Relaxed structures: amorphous Si84Ba6Al5B5 oxynitride with 22% N

A learned potential made each cell by melting and quenching, and DFT then relaxed it at 0 K.

A cell of the glass, with its volume free (Al2B2Ba2N14O49Si31), relaxed in r2SCAN+rVV10:
100
Lattice="11.1526 0 0 0 11.1526 0 0 0 11.1526" pbc="T T T"
N 8.609 1.454 0.101
O 8.163 7.04 0.055
O 5.922 8.562 0.096
Si 7.36 2.65 0.212
O 10.247 10.347 0.253
O 1.181 4.52 0.405
O 1.012 1.695 0.535
N 5.917 2.012 0.679
N 5.818 5.895 0.658
Si 4.136 5.614 0.752
Si 9.384 0.257 1.036
O 3.906 3.995 1.037
O 7.754 4.008 0.979
Al 9.099 6.849 1.478
O 5.532 10.905 1.501
O 10.43 5.783 1.6
Si 5.429 9.174 1.559
Ba 1.507 8.836 1.733
Si 6.764 5.036 1.785
Si 0.551 4.878 1.876
O 3.927 8.923 1.866
O 8.241 10.644 1.9
Si 0.651 1.87 2.081
Si 5.992 1.256 2.214
O 3.651 6.259 2.189
N 10.283 1.04 2.306
O 9.347 8.322 2.34
O 0.46 3.402 2.534
Si 4.384 3.464 2.522
O 6.623 8.757 2.587
N 7.822 6.024 2.684
O 2.02 1.321 2.78
O 4.605 1.889 2.82
O 5.809 4.23 2.821
Si 8.148 9.284 2.823
O 1.393 5.745 3.018
N 7.263 1.591 3.323
Si 9.088 1.566 3.396
O 9.324 3.201 3.549
Si 2.949 5.623 3.544
O 3.316 4.025 3.603
B 8.402 5.806 3.825
Si 2.401 0.864 4.284
O 8.261 9.615 4.379
O 2.155 10.397 4.369
O 9.075 5.482 4.87
N 8.983 0.951 5.01
Si 9.418 3.845 5.017
O 3.392 6.218 4.978
O 3.771 1.274 5.06
Si 7.474 1.782 5.093
N 1.101 1.24 5.296
N 10.784 9.837 5.403
Si 9.261 10.411 5.423
O 10.874 3.727 5.647
Si 1.02 10.609 5.633
O 8.03 3.281 5.719
O 6.189 1.643 6.021
O 3.543 8.5 6.066
Si 0.715 2.554 6.246
Si 4.681 1.112 6.374
Si 3.994 6.973 6.361
N 5.61 6.726 6.752
O 2.016 3.315 6.877
O 8.507 10.269 6.854
O 1.934 10.334 7
N 4.746 10.75 7.003
Si 3.402 9.67 7.159
O 10.987 1.912 7.396
O 4.259 2.183 7.553
O 8.258 7.557 7.552
Ba 6.376 4.212 7.73
O 3.027 6.651 7.7
Si 6.597 7.502 7.864
Si 8.428 9.161 8.018
Si 3.016 3.055 8.135
N 6.716 9.146 8.424
Si 5.374 10.151 8.531
O 3.845 4.415 8.561
O 3.966 9.238 8.666
O 9.151 1.178 8.846
Si 10.732 1.602 8.918
Si 2.925 5.734 9.003
O 9.684 9.443 9.028
O 1.417 5.117 9.123
O 6.382 6.633 9.295
N 0.553 0.328 9.524
O 5.644 0.152 9.608
N 2.199 2.594 9.563
O 7.507 2.754 9.697
O 10.801 3.072 9.732
B 8.449 1.698 9.849
Si 10.971 9.906 9.97
Si 1.057 3.841 10.085
Si 1.846 1.107 10.402
O 0.894 8.849 10.407
O 3.439 6.143 10.518
O 3.192 0.409 10.913
Si 6.599 7.114 10.852
Al 4.912 0.625 11.072

A cell of the glass, with its volume free (Al2B2Ba2N14O49Si31), relaxed in r2SCAN+rVV10:
100
Lattice="11.2508 0 0 0 11.2508 0 0 0 11.2508" pbc="T T T"
Al 7.181 11.024 0.012
Si 4.464 1.573 0.147
O 10.101 2.623 0.05
O 9.008 0.114 0.199
Si 11.101 5.73 0.209
O 5.294 7.506 0.275
O 1.082 6.747 0.441
N 5.433 0.287 0.549
O 2.808 1.467 0.513
Si 8.863 1.695 0.46
O 8.078 5.375 0.921
Ba 10.126 9.177 1.066
O 4.6 2.821 1.267
O 10.605 5.135 1.626
O 7.199 10.1 1.57
Si 3.126 2.388 1.841
Si 5.08 7.813 1.851
O 8.587 1.944 2.016
Si 5.719 10.65 1.98
Si 9.092 5.481 2.211
O 4.722 9.364 2.168
O 2.193 3.6 2.365
O 3.758 6.984 2.379
N 9.108 7.087 2.717
O 6.326 7.342 2.776
O 3.199 1.391 3.094
O 8.654 4.29 3.233
O 0.367 8.724 3.219
O 5.768 0.229 3.385
Si 8.423 2.702 3.421
O 2.038 10.376 3.539
Si 7.724 7.486 3.575
Si 3.09 6.87 3.833
B 1.511 9.133 3.766
Si 1.83 4.081 3.863
O 1.986 5.679 3.874
O 6.978 2.226 3.976
Si 2.32 0.558 4.139
B 6.726 0.865 4.111
O 0.269 3.854 4.226
O 0.847 1.283 4.313
O 9.562 2.147 4.444
O 7.786 8.89 4.409
N 2.305 8.211 4.604
O 7.843 6.338 4.758
Si 11.074 2.408 4.872
Ba 10.846 7.037 4.938
O 7.511 0.183 4.998
O 2.7 3.378 5.071
O 4.14 6.732 5.082
N 3.209 0.649 5.594
Si 7.963 10.001 5.57
Si 3.446 8.01 5.911
O 9.584 10.028 5.901
O 6.11 4.696 5.962
Si 7.045 6.013 6.087
Si 3.139 2.289 6.199
N 4.527 9.308 6.312
O 0.015 2.591 6.46
O 6.252 7.333 6.471
Si 3.635 10.702 6.802
N 4.541 2.732 7.088
N 7.182 9.739 7.096
O 8.167 5.658 7.232
O 0.19 8.784 7.219
Si 5.353 4.163 7.295
Si 5.85 8.678 7.278
Si 10.465 10.113 7.285
O 0.08 0.216 7.387
N 2.768 7.492 7.416
O 2.298 10.105 7.49
Si 0.614 1.714 7.704
N 2.299 2.003 7.735
O 4.584 5.424 7.917
O 4.404 0.241 8.01
O 7.876 0.991 8.134
Si 1.661 8.714 8.072
Si 3.909 1.753 8.398
O 6.623 3.76 8.354
Si 7.858 10.641 8.411
O 9.419 10.093 8.519
Si 3.924 6.787 8.577
Si 7.84 4.952 8.665
N 5.309 7.993 8.809
O 11.226 2.278 9.054
Al 7.699 2.408 9.077
N 8.968 3.811 9.158
N 1.31 8.594 9.695
O 7.038 10.26 9.721
O 4.514 2.099 9.841
N 7.198 6.063 9.75
Si 10.427 3.382 9.901
N 3.225 6.372 10.012
Si 6.248 7.539 10.188
O 0.149 4.623 10.322
Si 1.979 7.296 10.429
O 7.523 1.933 10.766
O 9.888 6.672 10.834
Si 8.274 6.478 11.003
O 7.674 8.013 11.021

A cell of the glass, with its volume free (Al2B2Ba2N14O49Si31), relaxed in r2SCAN+rVV10:
100
Lattice="10.9021 0 0 0 10.9021 0 0 0 10.9021" pbc="T T T"
O 9.135 2.956 0.199
O 4.376 4.409 0.162
O 6.88 8.56 0.442
O 6.781 3.783 0.548
O 10.111 10.497 0.451
Si 6.39 10.107 0.636
O 3.066 10.899 0.884
O 2.161 3.43 1.021
N 1.77 6.144 0.962
Si 2.333 7.818 0.975
N 3.969 8.313 1.202
O 7.735 10.808 1.235
Si 5.551 4.578 1.253
Si 9.299 3.785 1.595
O 5.704 6.14 1.597
Si 3.951 9.926 1.832
Si 9.183 10.364 1.801
Si 1.541 4.67 1.888
O 8.715 5.33 1.937
O 5.458 10.479 1.911
N 10.797 4.418 2.048
N 1.346 8.743 2.077
B 9.998 5.588 2.395
Si 4.927 7.357 2.377
O 9.525 8.921 2.507
O 8.623 2.841 2.682
O 5.178 3.836 2.661
Si 10.893 8.192 3.025
O 9.393 0.41 3.084
O 10.486 6.639 3.093
O 3.539 6.761 3.068
O 2.12 4.747 3.426
Si 1.874 9.639 3.54
N 3.535 9.856 3.5
N 5.805 8.126 3.574
O 1.209 0.201 3.783
Si 9.151 1.816 3.787
Si 3.022 5.822 4.235
Si 5.312 3.982 4.264
Si 5.011 9.375 4.314
O 10.588 2.198 4.429
N 0.88 8.63 4.508
O 6.812 4.37 4.693
O 5.856 10.762 4.798
O 4.347 5.148 4.907
Si 0.85 1.239 4.952
O 8.08 2.037 4.971
O 4.763 2.663 5.008
O 2.133 2.151 5.225
Si 7.951 3.555 5.549
O 9.282 4.439 5.533
O 2.376 6.608 5.505
Si 1.167 7.705 5.907
Ba 7.835 7.751 5.944
Si 3.541 2.268 5.981
O 4.612 9.146 5.963
O 10.721 6.89 6.098
O 9.261 9.661 6.115
Si 5.193 10.696 6.301
O 0.378 0.569 6.431
O 3.932 0.808 6.546
Al 10.28 5.32 6.661
O 7.348 3.354 7.028
O 3.231 3.373 7.147
Si 9.804 10.77 7.066
O 0.835 4.57 7.252
O 1.761 8.402 7.314
O 8.641 1.001 7.421
O 8.99 5.953 7.728
Ba 4.21 6.18 7.67
N 6.113 10.709 7.711
Si 1.824 3.595 8.023
B 7.094 4.18 8.066
Al 1.113 0.543 8.359
Si 7.415 0.68 8.443
O 6.048 4.864 8.353
O 1.177 2.229 8.488
O 4.064 8.635 8.56
N 10.542 10.435 8.587
N 6.629 8.148 8.676
Si 2.444 8.898 8.766
Si 5.541 9.4 8.819
O 8.208 4.112 9.117
N 2.513 10.576 9.123
Si 9.061 5.636 9.304
O 7.018 1.955 9.436
O 2.474 4.305 9.386
O 8.063 10.615 9.577
N 10.591 5.574 9.908
Si 9.569 10.005 9.88
Si 7.587 7.885 10.015
O 9.17 8.433 9.968
N 1.852 7.854 10.065
O 3.636 1.968 10.181
O 7.926 6.313 10.233
N 5.249 10.434 10.224
Si 3.643 0.318 10.272
Si 7.712 3.094 10.335
Si 0.978 6.389 10.362
Si 3.158 3.449 10.641

A cell of the glass, with its volume free (AlB2Ba3N13O48Si30), relaxed in r2SCAN+rVV10:
97
Lattice="11.1518 0 0 0 11.1518 0 0 0 11.1518" pbc="T T T"
Si 7.814 3.983 0.004
N 6.186 4.545 0.078
O 0.613 5.806 0.097
O 0.913 8.572 0.076
Si 2.942 3.185 0.269
N 8.931 5.297 0.339
O 3.544 1.638 0.351
Si 2.475 0.483 0.76
O 9.236 9.96 1.023
N 3.147 10.059 1.068
O 8.073 2.972 1.266
Si 1.843 8.932 1.345
Si 5.809 5.151 1.691
N 2.804 3.83 1.79
O 4.313 5.705 1.941
Si 8.535 6.029 1.929
N 6.847 6.468 1.948
O 9.404 7.399 1.999
O 2.357 7.608 2.109
N 1.669 1.026 2.212
Si 8.911 8.977 2.25
Ba 9.894 1.069 2.251
B 3.185 5.037 2.378
Si 4.275 9.977 2.427
O 4.918 8.525 2.489
N 0.863 9.68 2.485
O 7.317 8.978 2.573
O 5.269 0.15 2.701
O 6.164 3.929 2.726
Si 7.714 3.378 2.87
Al 2.157 2.646 2.995
Si 6.302 7.743 3.002
N 8.73 4.805 3.178
Si 1.747 10.87 3.295
O 2.453 5.528 3.476
Si 2.114 7.094 3.646
O 8.034 2.095 3.715
O 0.638 3.057 3.695
N 9.567 9.479 3.747
Si 11.13 9.07 3.797
N 3.301 10.501 3.812
O 3.544 2.13 3.932
Si 4.325 0.75 3.967
O 0.61 7.602 4.152
N 6.291 7.449 4.626
B 8.958 4.952 4.653
O 0.764 10.527 4.714
O 3.054 7.759 4.773
Ba 7.343 10.196 5.04
Si 11.142 3.182 5.147
O 10.083 4.391 5.245
O 5.202 0.712 5.332
O 10.426 1.707 5.372
O 8.087 5.556 5.51
Si 6.619 6.295 5.76
O 5.558 5.007 5.97
Si 3.169 8.385 6.237
O 2.287 0.835 6.286
O 1.21 3.308 6.255
O 4.404 9.429 6.347
Si 1.242 10.756 6.329
O 1.858 9.307 6.697
Si 9.855 1.071 6.77
Si 5.078 1.48 6.766
O 6.343 2.504 6.82
O 8.617 0.135 6.875
Si 2.28 2.345 7.006
N 3.929 2.773 6.962
Si 5.365 3.826 7.037
O 11.136 0.033 7.245
O 6.624 6.907 7.303
O 3.336 7.175 7.309
O 6.752 9.509 7.615
O 9.707 2.449 7.655
Si 5.149 9.865 7.733
O 4.956 0.316 7.904
O 1.666 2.025 8.49
O 5.7 4.27 8.548
Si 6.57 8.038 8.465
Si 3.758 7.37 8.888
N 4.88 8.653 8.9
Si 9.648 2.969 9.156
O 10.372 4.406 9.371
O 2.286 7.291 9.583
O 7.63 7.921 9.606
Ba 9.331 9.657 9.63
O 4.639 6.277 9.668
O 10.581 7.065 9.661
O 8.178 3.136 9.814
Si 0.976 1.769 9.917
Si 5.094 4.759 9.942
O 10.488 1.778 9.952
O 3.721 3.979 10.275
Si 0.923 7.183 10.4
Si 10.281 5.592 10.489
O 1.421 0.362 10.635
O 1.405 2.969 10.897

A cell of the glass, with its volume free (Al2B2Ba2N14O49Si31), relaxed in r2SCAN+rVV10:
100
Lattice="11.3221 0 0 0 11.3221 0 0 0 11.3221" pbc="T T T"
Si 8.725 5.94 0.378
O 7.106 6.38 0.4
O 6.087 1.345 0.509
O 8.057 2.634 0.522
Si 5.506 6.251 0.675
N 10.715 2.799 1.045
O 8.84 9.719 1.037
B 6.956 2.215 1.139
B 1.503 7.895 1.056
Ba 2.024 2.173 1.397
O 5.19 4.798 1.37
N 4.816 7.369 1.799
O 9.034 5.383 1.879
O 9.571 0.557 2.15
O 4.828 10.151 2.206
O 11.131 9.67 2.335
Si 9.64 10.303 2.336
Si 10.24 2.017 2.432
N 6.501 2.72 2.437
N 1.926 7.94 2.357
Si 5.944 4.289 2.695
Si 5.318 8.711 2.711
Si 3.371 7.156 2.858
N 2.228 10.746 2.944
O 4.256 1.209 3.088
Si 1.206 9.476 3.176
Si 8.442 5.817 3.303
O 8.517 7.419 3.254
Si 3.801 10.961 3.298
O 0.241 1.685 3.357
O 9.194 2.776 3.426
O 6.841 5.423 3.361
O 3.28 5.707 3.491
Si 5.467 2.093 3.625
O 8.839 9.921 3.699
O 4.842 3.716 3.885
O 3.998 8.275 3.908
N 2.163 3.284 4.078
N 6.35 8.8 4.057
Si 8.038 8.621 4.227
Si 3.266 4.382 4.504
O 9.161 5.112 4.544
Si 0.888 2.421 4.703
O 0.753 8.977 4.662
Si 9.451 3.53 4.833
O 4.4 10.571 4.791
O 6.236 1.585 4.913
Si 4.965 9.076 5.13
O 10.952 3.285 5.333
O 8.374 8.16 5.714
O 1.234 1.261 5.773
O 8.358 2.956 5.88
O 3.587 4.846 6.006
Si 7.006 2.173 6.229
Si 0.698 8.997 6.299
O 4.778 8.51 6.539
O 10.323 6.51 6.691
O 1.713 10.183 6.771
O 5.977 3.18 6.923
O 1.342 7.608 6.862
Si 9.439 7.858 6.902
N 10.485 9.205 7.062
Si 1.501 0.473 7.175
O 7.276 0.905 7.156
N 1.255 4.905 7.535
Si 2.892 4.889 7.543
Si 0.454 6.334 7.499
O 6.839 9.747 7.844
N 2.913 0.876 7.968
N 0.128 0.498 8.204
O 3.597 6.271 8.226
O 8.426 7.63 8.183
Si 5.425 3.648 8.36
Ba 3.728 9.666 8.442
Al 10.301 10.448 8.433
Si 7.305 11.214 8.389
N 3.715 3.601 8.454
O 5.972 5.159 8.6
Si 7.168 8.445 8.752
O 5.749 7.716 8.927
O 11.296 6.854 9.002
O 8.769 11.074 8.977
Si 2.98 2.126 9.051
Si 4.959 6.316 9.063
Al 0.032 1.957 9.217
O 6.077 0.184 9.45
O 6.12 2.77 9.541
O 1.571 2.465 9.847
O 9.865 2.467 9.812
O 10.333 9.259 10.001
Si 5.568 1.464 10.313
Si 11.057 7.678 10.32
O 7.561 8.927 10.265
O 3.946 1.589 10.352
O 4.624 6.252 10.657
O 9.14 4.693 10.791
Si 8.989 8.886 11.006
N 1.157 7.939 11.142
Si 9.517 3.139 11.239
N 9.612 7.309 11.222

A cell of the glass, with its volume free (Al2BBa2N13O47Si30), relaxed in r2SCAN+rVV10:
95
Lattice="11.0214 0 0 0 11.0214 0 0 0 11.0214" pbc="T T T"
O 3.921 10.974 0.096
O 9.281 2.269 0.197
O 0.942 2.476 0.263
Si 4.823 9.651 0.383
O 10.356 10.76 0.351
O 6.766 6.27 0.46
Al 10.693 1.443 0.828
Ba 8.065 8.658 0.781
Ba 4.138 5.78 1.143
O 3.746 8.617 1.191
O 7.235 3.404 1.314
O 5.86 10.219 1.553
O 1.853 10.241 2.269
Si 2.951 9.108 2.531
N 0.066 1.22 2.625
O 9.511 3.428 2.715
Si 7.934 3.632 2.718
O 2.262 7.752 3.115
Si 5.678 9.957 3.151
Si 1.319 0.342 3.342
O 10.588 7.519 3.335
O 6.478 8.549 3.293
O 8.095 6.72 3.468
O 4.121 9.68 3.504
Si 10.316 2.294 3.622
O 1.111 5.462 3.677
O 5.234 6.181 3.7
O 6.48 0.1 3.91
O 2.567 1.2 3.892
Si 1.035 7.069 3.919
N 7.118 4.067 3.991
Si 6.595 7.106 3.983
Si 9.352 7.243 4.367
O 9.188 1.559 4.513
O 5.089 2.145 4.602
O 0.299 3.076 4.589
O 2.809 3.896 4.735
O 0.829 10.512 4.656
Si 1.275 4.318 4.835
Al 3.358 2.286 4.904
Si 6.292 3.275 5.134
O 8.972 8.635 5.089
Si 5.908 0.744 5.324
Si 5.032 6.027 5.409
O 9.709 6.112 5.465
O 6.382 6.989 5.599
N 1.031 7.314 5.608
O 3.674 6.772 5.819
Si 8.616 1.374 6.017
N 7.013 1.946 5.986
N 5.334 4.434 5.992
N 4.996 10.7 6.075
Si 1.191 10.343 6.236
O 0.812 4.81 6.332
O 8.437 10.817 6.355
Si 0.001 6.208 6.454
Si 2.445 7.617 6.545
N 2.561 9.322 6.539
Si 9.242 9.438 6.481
O 3.621 2.445 6.799
O 10.819 9.671 6.785
N 1.351 0.914 7.008
O 9.699 2.009 7.023
Si 4.111 9.883 7.183
Si 4.528 3.803 7.343
O 8.701 8.542 7.725
Si 2.83 1.36 7.82
O 4.687 8.46 7.8
Si 10.996 1.598 7.914
O 3.553 4.9 7.869
O 10.505 6.622 7.922
O 2.098 6.921 7.986
O 5.531 3.23 8.43
N 3.669 11.006 8.373
O 0.398 2.946 8.699
O 6.29 6.559 8.84
Si 9.616 7.681 8.758
O 10.503 0.376 8.88
Si 2.775 5.789 8.998
Si 5.176 7.732 9.179
B 6.569 3.198 9.282
N 2.647 1.928 9.421
O 10.441 8.768 9.671
N 7.501 4.237 9.753
O 3.911 6.767 9.75
O 8.695 6.845 9.813
Si 2.934 0.272 9.893
Si 1.515 3.17 9.946
O 6.849 2.043 10.013
Si 7.281 5.935 9.995
Si 10.998 10.297 9.976
N 2.086 4.763 10.102
O 1.6 10.342 10.065
N 5.709 8.827 10.311
Si 7.92 2.952 10.886
